Relaxed structures from a DFT study of interstitial O in a stack of amorphous Al2O3 between TiN(001) electrodes with 5.2 more O per nm²

They can include metastable forms and reference structures, such as a clean host or a free molecule. Learned potentials proposed many of the starting structures, and made any amorphous part.

A periodic cell (Al68N65O115Ti65), relaxed in r2SCAN:
313
Lattice="10.79 0 0 0 10.79 0 0.1492 -0.0123 27.499" pbc="T T T"
Ti 8.807 4.155 0.02
N 0.961 0.538 0.117
N 5.142 1.311 0.136
N 9.297 2.169 0.109
N 2.66 2.975 0.13
N 6.787 3.819 0.117
N 0.152 4.608 0.096
Ti 2.297 5.026 0.059
N 4.303 5.486 0.052
N 8.47 6.351 0.098
Ti 10.61 6.842 0.078
Ti 8.06 8.483 0.057
N 7.611 10.455 0.121
N 1.829 7.156 0.218
N 5.919 7.948 0.166
N 10.11 8.837 0.169
N 3.483 9.597 0.185
N 0.575 2.568 2.148
N 8.86 4.226 2.113
N 6.373 5.892 2.14
N 9.695 0.091 2.18
Ti 0.975 0.527 2.218
N 3.064 0.906 2.188
Ti 5.133 1.331 2.195
N 7.204 1.739 2.175
Ti 9.288 2.126 2.189
Ti 2.676 2.966 2.206
N 4.718 3.397 2.197
Ti 6.762 3.792 2.191
Ti 0.164 4.599 2.179
N 2.237 5.052 2.172
Ti 4.317 5.47 2.231
Ti 8.437 6.32 2.179
N 10.534 6.728 2.175
Ti 1.856 7.154 2.247
N 3.889 7.545 2.228
Ti 5.909 7.967 2.202
N 8.029 8.394 2.162
Ti 10.12 8.855 2.246
N 1.403 9.228 2.214
Ti 3.482 9.622 2.224
N 5.544 10.041 2.193
Ti 7.613 10.475 2.217
Ti 9.695 0.086 4.314
N 0.982 0.494 4.316
Ti 3.063 0.906 4.332
N 5.139 1.322 4.318
Ti 7.211 1.74 4.312
N 9.285 2.151 4.305
Ti 0.566 2.567 4.298
N 2.647 2.98 4.316
Ti 4.73 3.393 4.326
N 6.791 3.812 4.309
Ti 8.869 4.228 4.267
N 0.153 4.641 4.303
Ti 2.231 5.052 4.3
N 4.306 5.468 4.338
Ti 6.38 5.88 4.3
N 8.452 6.302 4.309
Ti 10.523 6.715 4.283
N 1.813 7.132 4.338
N 5.963 7.96 4.327
Ti 8.037 8.377 4.28
N 10.111 8.797 4.338
Ti 1.394 9.207 4.327
N 3.473 9.621 4.328
Ti 5.554 10.04 4.34
N 7.626 10.457 4.327
Ti 3.885 7.547 4.37
N 9.7 0.07 6.443
Ti 0.973 0.483 6.431
Ti 5.146 1.331 6.428
N 7.219 1.729 6.44
Ti 9.297 2.133 6.441
N 0.569 2.567 6.419
Ti 2.634 2.97 6.438
Ti 6.805 3.819 6.436
N 8.874 4.226 6.419
Ti 0.141 4.64 6.419
Ti 8.47 6.327 6.433
N 10.512 6.715 6.427
Ti 1.758 7.134 6.444
Ti 6.011 7.957 6.438
N 8.041 8.374 6.439
Ti 3.484 9.621 6.417
Ti 7.638 10.429 6.442
N 3.062 0.899 6.466
N 4.722 3.393 6.461
N 2.224 5.055 6.465
Ti 4.312 5.454 6.46
N 6.385 5.885 6.464
N 3.894 7.542 6.495
Ti 10.083 8.784 6.461
N 1.389 9.202 6.455
N 5.559 10.033 6.475
N 9.309 2.125 8.445
N 1.02 0.479 8.459
N 5.129 1.322 8.486
N 2.65 2.96 8.454
N 6.797 3.812 8.457
N 0.175 4.657 8.491
N 4.306 5.462 8.541
N 8.419 6.326 8.522
N 1.768 7.121 8.465
N 5.997 7.967 8.519
N 10.071 8.782 8.522
N 3.489 9.608 8.499
N 7.638 10.407 8.533
Ti 3.908 7.606 8.635
Ti 3.061 0.863 8.689
Ti 8.898 4.179 8.732
Ti 2.126 5.087 8.697
Ti 5.57 10.03 8.746
Ti 7.217 1.73 8.783
Ti 4.694 3.336 8.816
Ti 6.453 5.866 8.782
Ti 1.385 9.186 8.797
Ti 9.742 0.078 8.865
Ti 0.615 2.539 8.87
Ti 10.431 6.76 8.978
Ti 7.989 8.418 9.018
O 8.996 4.091 10.413
O 10.009 0.121 10.537
O 7.144 1.741 10.476
O 2.399 5.19 10.51
O 3.838 7.325 10.506
O 1.52 9.019 10.509
O 3.153 0.864 10.568
O 0.88 2.476 10.554
O 4.55 3.601 10.578
O 6.136 5.749 10.573
O 5.585 9.997 10.582
Al 4.266 5.532 10.696
O 10.157 6.873 10.676
O 7.857 8.467 10.908
Al 2.584 8.117 11.546
Al 4.413 0.139 11.695
Al 2.097 1.845 11.751
Al 9.019 7.501 12.006
Al 6.885 9.758 11.97
Al 9.203 4.278 12.14
Al 7.282 1.679 12.238
Al 1.72 5.029 12.213
O 8.207 5.769 12.212
O 3.591 9.38 12.314
Al 10.099 10.687 12.334
O 8.267 0.019 12.379
O 2.574 3.464 12.382
Al 6.515 5.207 12.377
O 4.638 5.332 12.502
O 1.959 6.803 12.54
O 10.28 8.906 12.521
O 5.955 0.435 12.641
O 8.853 2.542 12.558
O 6.31 3.338 12.617
Al 4.425 3.375 12.609
O 10.838 4.658 12.575
O 1.039 0.766 12.686
O 3.902 1.521 12.799
O 6.053 8.654 13.273
O 8.547 7.863 13.775
Al 4.36 8.75 13.76
O 10.013 0.537 14.236
Al 9.368 2.402 14.226
Al 10.342 8.38 14.218
O 8.998 4.261 14.345
O 1.859 5.011 14.328
O 6.469 5.822 14.254
Al 10.808 4.671 14.443
Al 1.891 6.891 14.421
O 3.79 7.197 14.394
O 1.426 8.663 14.423
Al 0.973 1.151 14.464
O 4.261 3.853 14.456
Al 4.677 5.603 14.507
O 10.669 6.594 14.487
Al 4.114 1.029 14.558
O 0.268 2.82 14.632
Al 7.117 8.28 14.629
O 2.594 1.841 14.834
O 3.857 10.057 14.88
Al 2.607 3.553 15.021
O 8.164 1.668 15.268
Al 7.811 5.163 15.268
O 7.367 9.884 15.463
Al 8.91 10.758 15.544
Al 2.297 9.531 15.655
O 9.856 9.134 15.786
O 1.311 0.142 15.927
O 5.208 1.516 15.869
Al 6.762 2.29 16.013
O 1.521 6.847 16.225
O 6.21 7.906 16.195
O 6.956 4.005 16.279
O 8.668 6.326 16.332
Al 10.526 6.484 16.305
O 10.682 4.735 16.378
O 4.459 5.603 16.408
O 2.304 3.676 16.825
Al 6.943 9.366 17.098
Al 5.527 6.676 17.238
O 2.869 8.782 17.187
O 8.927 0.097 17.408
Al 0.613 3.614 17.471
O 10.842 1.942 17.564
Al 3.555 4.646 17.621
Al 9.842 9.24 17.596
Al 1.368 0.681 17.659
O 3.261 0.941 17.817
Al 5.028 1.527 17.812
O 6.846 1.947 17.761
Al 1.772 7.411 17.831
O 10.526 7.455 17.88
Al 8.313 6.711 18.03
O 8.167 8.483 18.026
O 0.658 9.847 18.063
O 5.678 10.136 18.076
O 4.782 3.433 18.171
Al 6.888 3.835 18.158
O 6.78 5.826 18.157
Al 9.128 1.665 18.341
Al 4.159 9.192 18.267
O 8.741 3.48 18.381
O 2.508 5.858 18.455
O 4.777 7.552 18.555
O 0.404 3.943 19.277
O 9.223 6.12 19.478
O 1.478 0.749 19.576
Al 3.218 1.033 19.638
O 1.481 7.772 19.637
O 5.029 1.266 19.705
Al 9.479 4.372 19.695
Al 0.989 9.808 19.823
O 3.684 9.904 19.805
O 6.616 3.804 19.901
Al 10.476 7.403 19.91
O 4.38 5.319 20.04
O 10.026 9.205 20.041
O 9.286 1.235 20.09
O 3.088 2.781 20.224
Al 4.824 3.497 20.17
Al 2.808 6.269 20.193
Al 5.294 6.904 20.227
Al 5.684 10.343 20.214
O 6.225 8.536 20.438
Al 1.536 3.471 20.599
Al 8.891 10.339 21.046
O 3.757 7.508 21.123
O 7.147 0.171 21.168
O 1.821 5.141 21.16
O 8.942 3.865 21.312
O 6.637 6.213 21.32
Al 6.955 4.371 21.536
O 1.684 9.771 21.451
O 10.624 6.868 21.644
Al 3.41 9.199 21.633
Al 9.707 2.104 21.692
Al 7.061 7.872 21.835
O 0.615 2.696 21.879
O 5.393 3.437 21.94
O 4.884 10.199 21.888
O 8.567 8.731 22.061
O 9.977 0.306 22.288
Al 0.901 5.751 22.5
Al 6.059 0.449 22.658
Al 0.741 10.407 22.827
Al 9.816 7.82 22.927
O 7.322 4.611 23.288
O 9.055 2.432 23.403
O 1.721 0.957 23.512
O 4.754 1.407 23.463
O 2.017 6.646 23.501
O 6.438 7.772 23.504
O 3.103 9.432 23.489
Al 1.306 2.746 23.644
Al 4.577 3.334 23.556
O 2.803 3.687 23.551
O 0.133 4.569 23.609
O 0.347 8.817 23.552
Al 9.027 4.293 23.663
O 9.006 6.476 23.727
O 4.753 5.288 23.785
O 7.337 10.647 23.788
Al 6.335 5.974 23.932
Al 3.366 0.366 24
Al 2.043 8.249 24.319
Al 8.54 1.071 24.443
Al 3.18 5.629 24.425
Al 6.959 9.073 24.631
O 9.724 0.237 25.448
O 0.697 2.868 25.43
O 4.883 3.324 25.414
O 3.575 7.277 25.387
O 9.195 4.52 25.518
Al 0.313 4.752 25.512
Al 8.749 6.485 25.511
O 7.446 1.815 25.596
O 6.908 6.032 25.6
O 8.232 8.308 25.611
O 5.648 9.705 25.593
O 3.275 0.763 25.674
O 2.103 5.076 25.708
O 10.626 6.553 25.747
O 1.602 9.132 25.743
Ti 4.887 3.363 27.122
Ti 3.93 7.521 27.142
Ti 9.852 0.098 27.206
Ti 7.322 1.707 27.321
Ti 0.743 2.503 27.278
Ti 5.633 9.978 27.337
Ti 3.233 0.907 27.38
Ti 6.461 5.918 27.442
Ti 1.547 9.262 27.45

A periodic cell (Al68N65O115Ti65), relaxed in r2SCAN:
313
Lattice="10.79 0 0 0 10.79 0 0.1492 -0.0123 27.499" pbc="T T T"
Ti 8.813 4.177 0.009
Ti 8.049 8.495 0.048
N 0.958 0.555 0.107
N 5.139 1.335 0.131
N 9.292 2.189 0.105
N 2.658 2.996 0.117
N 6.786 3.835 0.119
N 0.157 4.631 0.079
Ti 2.298 5.041 0.053
N 4.313 5.481 0.073
N 8.468 6.368 0.096
Ti 10.611 6.864 0.063
N 7.612 10.475 0.124
N 1.823 7.174 0.215
N 5.928 7.971 0.175
N 10.104 8.857 0.165
N 3.482 9.628 0.184
N 0.571 2.594 2.137
N 8.86 4.251 2.11
N 6.375 5.913 2.146
N 9.691 0.117 2.18
Ti 0.97 0.549 2.202
N 3.06 0.933 2.176
Ti 5.131 1.361 2.189
N 7.201 1.765 2.182
Ti 9.287 2.157 2.186
Ti 2.671 2.987 2.2
N 4.719 3.418 2.208
Ti 6.766 3.815 2.194
Ti 0.16 4.629 2.165
N 2.235 5.077 2.161
Ti 4.319 5.485 2.222
Ti 8.437 6.338 2.179
N 10.53 6.754 2.168
Ti 1.85 7.182 2.238
N 3.889 7.571 2.208
Ti 5.917 7.994 2.212
N 8.027 8.419 2.165
Ti 10.112 8.877 2.241
N 1.399 9.254 2.201
Ti 3.483 9.659 2.22
N 5.543 10.07 2.193
Ti 7.606 10.505 2.219
Ti 9.689 0.118 4.312
N 0.976 0.528 4.303
Ti 3.052 0.94 4.303
N 5.13 1.351 4.317
Ti 7.205 1.77 4.329
N 9.281 2.183 4.301
Ti 0.561 2.598 4.279
N 2.64 3.01 4.301
Ti 4.73 3.424 4.343
N 6.794 3.843 4.321
Ti 8.87 4.258 4.252
N 0.149 4.672 4.292
Ti 2.225 5.082 4.284
N 4.305 5.5 4.322
Ti 6.378 5.908 4.307
N 8.451 6.333 4.309
Ti 10.522 6.747 4.278
N 1.81 7.165 4.325
N 5.959 7.993 4.325
Ti 8.036 8.412 4.296
N 10.107 8.829 4.333
Ti 1.389 9.243 4.313
N 3.467 9.655 4.33
Ti 5.545 10.073 4.336
N 7.618 10.487 4.325
Ti 3.88 7.576 4.352
N 9.69 0.102 6.428
Ti 0.983 0.509 6.432
N 3.042 0.939 6.444
Ti 5.098 1.332 6.435
Ti 9.307 2.188 6.431
Ti 2.603 2.995 6.4
N 8.877 4.262 6.438
Ti 0.123 4.688 6.43
N 2.221 5.099 6.428
Ti 4.296 5.511 6.433
Ti 8.48 6.337 6.437
N 10.514 6.763 6.422
Ti 1.766 7.175 6.417
Ti 5.988 8.008 6.422
Ti 10.085 8.822 6.442
N 1.384 9.233 6.443
Ti 3.464 9.675 6.439
Ti 7.623 10.478 6.426
N 7.202 1.762 6.462
N 0.56 2.605 6.453
N 4.727 3.429 6.461
Ti 6.853 3.852 6.457
N 6.388 5.919 6.466
N 3.885 7.585 6.48
N 8.037 8.412 6.475
N 5.544 10.068 6.48
N 0.989 0.465 8.397
N 9.253 2.146 8.407
N 2.677 3.05 8.39
N 0.177 4.771 8.421
N 5.084 1.359 8.486
N 6.843 3.839 8.512
N 4.272 5.517 8.474
N 8.445 6.337 8.522
N 1.78 7.16 8.466
N 5.978 7.996 8.506
N 10.077 8.821 8.533
N 3.47 9.654 8.502
N 7.623 10.483 8.544
Ti 4.657 3.368 8.594
Ti 7.222 1.715 8.687
Ti 2.177 5.157 8.71
Ti 6.455 5.957 8.698
Ti 3.902 7.607 8.654
Ti 1.413 9.192 8.805
Ti 5.508 10.066 8.785
Ti 9.752 0.099 8.871
Ti 0.565 2.61 8.897
Ti 10.443 6.803 8.934
Ti 7.994 8.468 8.879
Ti 2.895 1.017 8.958
Ti 8.984 4.172 9.004
O 10.312 3.376 10.242
O 1.548 1.99 10.264
O 10.069 0.25 10.539
O 7.149 1.98 10.484
O 4.772 3.634 10.468
O 2.439 5.143 10.516
O 6.123 5.677 10.464
O 3.854 7.312 10.52
O 1.582 9.013 10.521
O 5.652 9.907 10.597
O 3.425 0.713 10.698
O 10.177 6.855 10.678
O 8.274 4.439 10.821
Al 4.313 5.537 10.785
O 7.947 8.496 10.798
Al 6.584 3.813 10.876
Al 2.615 8.091 11.599
Al 4.536 -0.006 11.834
Al 9.615 3.793 11.774
Al 9.299 7.914 11.823
Al 2.343 1.704 11.851
Al 6.935 9.604 11.984
Al 7.335 1.486 12.243
O 2.69 3.363 12.342
Al 1.87 4.956 12.3
O 8.329 10.691 12.311
Al 10.168 0.055 12.368
O 3.641 9.302 12.407
O 8.975 2.334 12.529
O 6.277 3.07 12.529
O 4.47 5.239 12.537
O 10.467 9.064 12.518
O 0.137 4.577 12.584
O 1.979 6.759 12.567
O 6.055 0.289 12.67
O 1.092 0.846 12.744
Al 4.476 3.35 12.778
O 3.957 1.392 12.958
O 6.082 8.534 13.248
O 8.641 7.763 13.504
Al 4.433 8.707 13.864
O 10.033 0.54 14.238
Al 10.434 8.329 14.169
Al 9.307 2.42 14.26
O 8.965 4.241 14.331
Al 4.835 5.628 14.307
Al 10.81 4.63 14.449
O 1.929 4.936 14.369
O 3.838 7.146 14.432
O 1.483 8.612 14.407
Al 0.982 1.246 14.523
O 6.568 6.094 14.518
O 10.711 6.543 14.479
Al 1.958 6.833 14.459
Al 7.154 7.927 14.538
O 4.435 3.86 14.552
Al 4.031 1.009 14.72
O 0.177 2.815 14.683
O 2.597 1.994 14.943
O 3.859 10.025 14.957
O 8.027 1.576 15.106
Al 2.824 3.686 15.301
Al 7.827 5.129 15.3
O 7.439 9.674 15.322
Al 8.877 10.68 15.431
O 9.899 9.068 15.705
Al 2.268 9.507 15.666
O 1.344 0.163 15.915
O 5.215 1.465 15.943
Al 6.757 2.258 16.017
O 1.525 6.854 16.235
O 6.082 7.949 16.192
O 6.968 3.961 16.286
O 8.68 6.342 16.32
Al 10.54 6.474 16.303
O 10.705 4.728 16.401
O 4.364 5.526 16.534
O 2.355 3.691 17.047
Al 6.901 9.341 16.979
Al 5.455 6.668 17.183
O 2.797 8.811 17.223
O 8.91 0.092 17.276
Al 0.617 3.628 17.54
Al 9.804 9.236 17.503
O 10.813 1.957 17.579
Al 1.327 0.685 17.662
O 3.285 0.863 17.83
Al 5.093 1.417 17.844
O 6.96 1.89 17.769
Al 1.725 7.433 17.846
Al 3.612 4.686 17.916
O 10.515 7.466 17.876
Al 8.274 6.729 18.014
O 8.141 8.501 17.961
O 0.569 9.877 18.046
O 5.665 10.19 17.998
O 6.737 5.848 18.142
O 4.867 3.324 18.185
Al 6.863 3.834 18.161
Al 4.141 9.238 18.225
Al 9.011 1.668 18.285
O 8.724 3.526 18.378
O 2.354 5.892 18.511
O 4.725 7.581 18.513
O 0.376 3.958 19.341
O 9.179 6.151 19.479
O 1.47 0.716 19.565
Al 3.2 1.014 19.629
Al 9.449 4.397 19.706
O 1.436 7.856 19.651
O 5.025 1.258 19.761
O 4.319 5.262 19.796
Al 0.941 9.786 19.802
O 3.73 9.894 19.826
O 6.621 3.78 19.914
Al 10.44 7.42 19.901
O 9.205 1.233 20.048
Al 4.854 3.349 20.15
Al 5.274 6.883 20.114
O 9.988 9.207 20.081
O 3.062 2.766 20.193
Al 2.756 6.28 20.192
Al 5.647 10.298 20.253
O 6.208 8.515 20.38
Al 1.529 3.473 20.642
Al 8.829 10.338 21.013
O 3.755 7.46 21.101
O 7.099 0.16 21.18
O 1.857 5.14 21.215
O 8.907 3.895 21.331
O 6.544 6.196 21.278
O 1.665 9.779 21.436
Al 6.905 4.381 21.54
O 10.631 6.856 21.641
Al 3.388 9.165 21.625
Al 9.639 2.117 21.655
Al 6.973 7.851 21.815
O 0.556 2.667 21.866
O 5.339 3.457 21.929
O 4.897 10.092 21.94
O 8.485 8.703 22.036
O 9.891 0.324 22.257
Al 0.923 5.766 22.535
Al 6.029 0.408 22.682
Al 0.66 10.447 22.746
Al 9.743 7.8 22.871
O 7.277 4.627 23.286
O 4.715 1.377 23.43
O 9.027 2.448 23.395
O 1.631 0.916 23.527
Al 4.494 3.324 23.534
O 2.752 3.518 23.452
O 6.402 7.745 23.505
O 0.228 8.868 23.497
O 3.041 9.429 23.478
Al 1.241 2.706 23.627
Al 9.004 4.32 23.632
O 10.915 4.58 23.605
O 1.999 6.724 23.557
O 8.991 6.456 23.713
O 4.678 5.293 23.786
O 7.329 10.636 23.794
Al 3.303 0.372 23.982
Al 6.276 5.956 23.957
Al 1.831 8.367 24.222
Al 8.522 1.078 24.429
Al 3.234 5.862 24.545
Al 6.942 9.056 24.622
O 9.709 0.254 25.444
O 0.679 2.881 25.43
O 4.869 3.322 25.391
O 9.186 4.536 25.51
Al 0.322 4.765 25.491
Al 8.738 6.481 25.501
O 3.753 7.307 25.492
O 7.433 1.823 25.591
O 6.892 6.029 25.607
O 8.22 8.302 25.604
O 5.658 9.725 25.596
O 3.255 0.77 25.659
O 2.128 5.097 25.678
O 10.62 6.569 25.732
O 1.567 9.114 25.738
Ti 4.881 3.376 27.097
Ti 9.846 0.114 27.198
Ti 3.974 7.556 27.237
Ti 7.323 1.733 27.314
Ti 0.739 2.524 27.27
Ti 5.641 10.008 27.331
Ti 3.228 0.922 27.366
Ti 1.552 9.275 27.449
Ti 6.465 5.921 27.451

A periodic cell (Al68N65O115Ti65), relaxed in r2SCAN:
313
Lattice="10.79 0 0 0 10.79 0 0.1492 -0.0123 27.499" pbc="T T T"
Ti 8.821 4.164 0.045
N 0.963 0.537 0.134
N 5.147 1.311 0.146
N 9.308 2.163 0.127
N 2.662 2.971 0.142
N 6.79 3.815 0.125
N 0.157 4.602 0.103
Ti 2.298 5.022 0.072
N 4.306 5.484 0.058
N 8.477 6.348 0.102
Ti 10.617 6.847 0.085
Ti 8.065 8.476 0.068
N 7.62 10.456 0.136
N 1.835 7.154 0.226
N 5.929 7.947 0.173
N 10.115 8.837 0.183
N 3.49 9.595 0.196
N 8.868 4.222 2.126
N 6.382 5.887 2.147
N 9.702 0.09 2.208
Ti 0.98 0.523 2.237
N 3.067 0.903 2.201
Ti 5.141 1.325 2.21
N 7.213 1.738 2.195
Ti 9.298 2.128 2.2
N 0.58 2.568 2.18
Ti 2.673 2.962 2.221
N 4.725 3.394 2.208
Ti 6.772 3.787 2.188
Ti 0.168 4.596 2.176
N 2.24 5.05 2.186
Ti 4.325 5.468 2.229
Ti 8.443 6.313 2.178
N 10.539 6.721 2.191
N 3.898 7.541 2.232
Ti 5.912 7.967 2.212
N 8.036 8.391 2.174
N 1.41 9.224 2.225
Ti 3.485 9.619 2.231
N 5.553 10.04 2.203
Ti 7.624 10.478 2.225
Ti 1.867 7.151 2.26
Ti 10.13 8.85 2.263
Ti 9.696 0.079 4.344
N 0.986 0.49 4.325
N 5.146 1.322 4.322
Ti 7.225 1.744 4.347
N 9.292 2.149 4.34
N 2.656 2.978 4.321
Ti 4.731 3.398 4.333
N 6.801 3.809 4.324
Ti 8.879 4.233 4.254
N 0.161 4.64 4.327
Ti 2.238 5.048 4.309
N 4.319 5.464 4.345
Ti 6.399 5.871 4.301
N 8.46 6.298 4.323
Ti 10.526 6.699 4.303
N 1.822 7.126 4.347
N 5.975 7.953 4.332
Ti 8.046 8.368 4.291
N 10.118 8.79 4.347
Ti 1.398 9.199 4.338
N 3.483 9.616 4.331
Ti 5.571 10.035 4.347
N 7.635 10.454 4.334
Ti 3.075 0.907 4.351
Ti 0.562 2.573 4.352
Ti 3.9 7.533 4.374
Ti 0.989 0.445 6.421
Ti 5.143 1.327 6.407
Ti 2.655 2.989 6.414
N 4.718 3.385 6.444
N 8.879 4.223 6.37
Ti 1.802 7.128 6.444
Ti 6.015 7.952 6.437
N 8.045 8.377 6.431
Ti 10.093 8.761 6.441
Ti 3.495 9.606 6.41
Ti 7.649 10.427 6.449
N 9.712 0.056 6.468
N 3.073 0.892 6.478
N 7.227 1.729 6.485
Ti 9.292 2.184 6.51
N 0.578 2.569 6.475
Ti 6.844 3.816 6.489
Ti 0.103 4.66 6.529
N 2.255 5.059 6.454
Ti 4.347 5.449 6.479
N 6.402 5.871 6.478
Ti 8.46 6.274 6.511
N 10.516 6.71 6.482
N 3.915 7.534 6.501
N 1.404 9.188 6.458
N 5.565 10.031 6.471
N 6.65 3.752 8.444
N 1.025 0.453 8.467
N 5.147 1.32 8.53
N 9.356 2.001 8.524
N 2.644 2.958 8.474
N 0.327 4.693 8.464
N 8.388 6.474 8.485
N 1.788 7.118 8.47
N 5.994 7.974 8.515
N 10.097 8.749 8.54
N 3.498 9.599 8.503
N 7.634 10.414 8.512
Ti 0.688 2.572 8.586
N 4.358 5.459 8.556
Ti 3.983 7.614 8.647
Ti 3.056 0.831 8.664
Ti 7.18 1.751 8.651
Ti 2.182 5.135 8.719
Ti 5.553 10.059 8.732
Ti 9.774 0.002 8.8
Ti 4.675 3.301 8.835
Ti 6.543 5.705 8.792
Ti 10.4 6.742 8.815
Ti 1.423 9.15 8.791
Ti 7.93 8.42 8.948
O 9.025 4.083 10.285
O 7.45 1.786 10.459
Ti 9.374 2.393 10.541
O 0.573 2.502 10.486
O 2.461 5.208 10.536
O 3.902 7.324 10.521
O 1.521 9.005 10.509
O 9.898 0.278 10.559
O 3.065 0.919 10.581
O 4.566 3.553 10.606
O 6.201 5.658 10.585
O 5.489 9.985 10.55
Al 4.331 5.516 10.702
O 10.114 6.776 10.668
O 7.81 8.525 10.861
Al 9.587 5.233 11.411
Al 2.611 8.111 11.521
Al 1.899 1.89 11.616
Al 4.319 0.17 11.699
Al 6.798 9.734 11.915
Al 8.955 7.718 12.008
Al 1.798 5.039 12.24
O 8.217 5.976 12.169
Al 7.228 1.618 12.252
O 2.529 3.406 12.312
O 3.552 9.397 12.325
O 8.968 2.28 12.426
Al 6.615 5.137 12.39
O 8.201 10.698 12.436
Al 10.029 10.707 12.374
O 5.923 0.432 12.504
O 0.067 4.727 12.457
O 4.675 5.284 12.498
O 1.975 6.825 12.533
O 10.289 8.929 12.491
O 0.974 0.792 12.641
Al 4.415 3.322 12.595
O 6.36 3.27 12.629
O 3.945 1.52 12.878
O 6.01 8.674 13.273
O 8.529 7.977 13.783
Al 4.321 8.758 13.769
Al 9.331 2.466 14.136
O 10.007 0.51 14.232
O 6.491 5.77 14.223
Al 10.331 8.405 14.218
O 8.948 4.233 14.329
Al 10.729 4.683 14.332
O 1.821 5.006 14.251
Al 0.938 1.165 14.437
O 4.215 3.853 14.434
Al 1.883 6.895 14.405
O 3.786 7.184 14.381
O 1.405 8.664 14.43
O 0.238 2.84 14.52
Al 4.695 5.589 14.469
O 10.636 6.604 14.452
Al 4.056 1.049 14.611
Al 7.092 8.363 14.629
O 2.538 1.861 14.851
O 3.829 10.063 14.898
Al 2.563 3.573 15.009
O 8.122 1.681 15.162
Al 7.809 5.139 15.274
Al 8.887 -0.007 15.53
O 7.325 9.938 15.486
Al 2.265 9.54 15.665
O 9.831 9.149 15.78
O 1.282 0.152 15.916
O 5.188 1.528 15.884
Al 6.756 2.286 15.999
O 1.517 6.815 16.2
O 6.21 7.917 16.185
O 6.936 4 16.286
O 10.667 4.716 16.323
O 8.661 6.319 16.322
Al 10.516 6.462 16.276
O 4.471 5.601 16.387
O 2.288 3.703 16.808
Al 6.931 9.376 17.112
Al 5.527 6.682 17.225
O 2.844 8.773 17.184
O 8.919 0.12 17.391
O 10.83 1.959 17.548
Al 0.595 3.632 17.453
Al 1.351 0.697 17.649
Al 3.556 4.652 17.599
Al 9.836 9.25 17.579
O 3.248 0.949 17.808
Al 5.022 1.538 17.812
O 6.852 1.941 17.751
Al 1.75 7.393 17.813
O 10.529 7.456 17.848
Al 8.314 6.718 18.018
O 8.167 8.492 18.02
O 0.644 9.863 18.058
O 5.661 10.133 18.086
O 4.776 3.439 18.167
Al 6.879 3.838 18.155
O 6.779 5.836 18.151
Al 9.115 1.677 18.338
Al 4.137 9.187 18.265
O 8.733 3.493 18.377
O 2.511 5.859 18.442
O 4.772 7.553 18.544
O 0.398 3.958 19.263
O 9.225 6.132 19.468
O 1.464 0.764 19.57
Al 3.207 1.039 19.631
O 1.471 7.764 19.624
O 5.019 1.268 19.698
Al 9.474 4.383 19.69
Al 0.979 9.822 19.816
O 3.662 9.909 19.799
O 6.606 3.808 19.898
Al 10.473 7.41 19.914
O 4.374 5.327 20.042
O 10.021 9.208 20.04
O 9.278 1.239 20.085
O 3.082 2.787 20.219
Al 4.814 3.509 20.171
Al 2.8 6.276 20.183
Al 5.289 6.908 20.222
Al 5.676 10.346 20.207
O 6.218 8.539 20.437
Al 1.528 3.478 20.586
Al 8.884 10.341 21.046
O 3.748 7.516 21.114
O 7.139 0.171 21.166
O 1.815 5.147 21.152
O 8.934 3.869 21.303
O 6.634 6.217 21.315
O 1.672 9.775 21.446
Al 6.952 4.375 21.535
O 10.622 6.872 21.646
Al 3.398 9.206 21.628
Al 9.7 2.111 21.687
Al 7.054 7.874 21.834
O 0.608 2.702 21.869
O 5.389 3.442 21.941
O 4.873 10.203 21.879
O 8.562 8.732 22.06
O 9.969 0.311 22.286
Al 0.902 5.754 22.5
Al 6.052 0.447 22.658
Al 0.734 10.412 22.825
Al 9.813 7.823 22.93
O 7.322 4.617 23.286
O 9.054 2.437 23.403
O 1.713 0.964 23.51
O 4.75 1.407 23.465
O 2.015 6.649 23.506
O 6.44 7.773 23.507
O 3.093 9.44 23.487
Al 1.3 2.755 23.635
Al 4.574 3.337 23.559
O 2.801 3.689 23.55
O 0.137 4.567 23.61
O 0.342 8.823 23.554
Al 9.026 4.298 23.674
O 9.013 6.477 23.733
O 4.752 5.289 23.793
O 7.334 10.648 23.788
Al 6.335 5.974 23.941
Al 3.356 0.373 24.004
Al 2.039 8.254 24.323
Al 8.541 1.071 24.443
Al 3.178 5.633 24.433
Al 6.963 9.073 24.637
O 0.699 2.866 25.43
O 4.881 3.32 25.419
O 3.573 7.282 25.392
O 9.725 0.239 25.454
O 9.201 4.523 25.521
Al 0.315 4.754 25.517
Al 8.753 6.483 25.518
O 7.453 1.814 25.602
O 6.912 6.032 25.606
O 8.236 8.308 25.618
O 5.656 9.706 25.603
O 3.271 0.762 25.681
O 2.106 5.074 25.715
O 10.633 6.556 25.756
O 1.601 9.134 25.751
Ti 4.889 3.359 27.128
Ti 3.932 7.519 27.147
Ti 9.855 0.095 27.212
Ti 7.328 1.71 27.326
Ti 0.747 2.496 27.268
Ti 5.641 9.975 27.348
Ti 3.24 0.905 27.389
Ti 6.466 5.916 27.451
Ti 1.552 9.262 27.458
